Relaxed structures: I4/mmm In(101) on Pm-3m HoRh(110)

10 cells of In(101) on 6 of HoRh(110), with [10-1] along [1-11]; the film is strained by +1.4% and +0.0% in the plane and −1.0% along its normal. The learned potential PET-MAD placed the film on the substrate, for up to three pairs of terminations. DFT then relaxed up to 6 Å on each side of the interface, with the rest of the substrate held and the rest of the film rigid, and the same atoms of each slab alone.

The strained slab of I4/mmm In(101) alone (In50), relaxed in r2SCAN+rVV10:
50
Lattice="3.3742 4.7719 0 -13.497 9.5438 0 0 0 24" pbc="T T F"
In -0.643 1.592 6.671
In -3.333 3.509 6.674
In -0.308 4.944 6.676
In -6.033 5.417 6.671
In -3.007 6.855 6.673
In -8.735 7.327 6.674
In -5.704 8.765 6.671
In -11.442 9.227 6.673
In -8.409 10.667 6.672
In -11.111 12.568 6.674
In -1.392 3.388 9.398
In 1.642 4.822 9.398
In -4.092 5.298 9.398
In -1.059 6.733 9.399
In -6.794 7.205 9.397
In -3.76 8.64 9.397
In -9.494 9.116 9.398
In -6.458 10.546 9.397
In -12.194 11.024 9.398
In -9.155 12.456 9.398
In -2.509 1.843 11.989
In 0.528 3.275 11.989
In -5.209 3.752 11.989
In -2.172 5.183 11.989
In -7.908 5.661 11.989
In -4.871 7.092 11.989
In -10.607 7.569 11.989
In -7.571 9.001 11.989
In -13.307 9.478 11.989
In -10.27 10.91 11.989
In -0.58 1.699 14.587
In -3.279 3.608 14.587
In -0.242 5.039 14.587
In -5.979 5.516 14.587
In -2.942 6.948 14.587
In -8.678 7.425 14.587
In -5.641 8.857 14.587
In -11.378 9.334 14.587
In -8.341 10.766 14.587
In -11.04 12.674 14.587
In -1.349 3.479 17.277
In 1.688 4.911 17.277
In -4.048 5.388 17.277
In -1.011 6.819 17.277
In -6.748 7.297 17.277
In -3.711 8.728 17.277
In -9.447 9.205 17.277
In -6.41 10.637 17.277
In -12.146 11.114 17.277
In -9.11 12.546 17.277
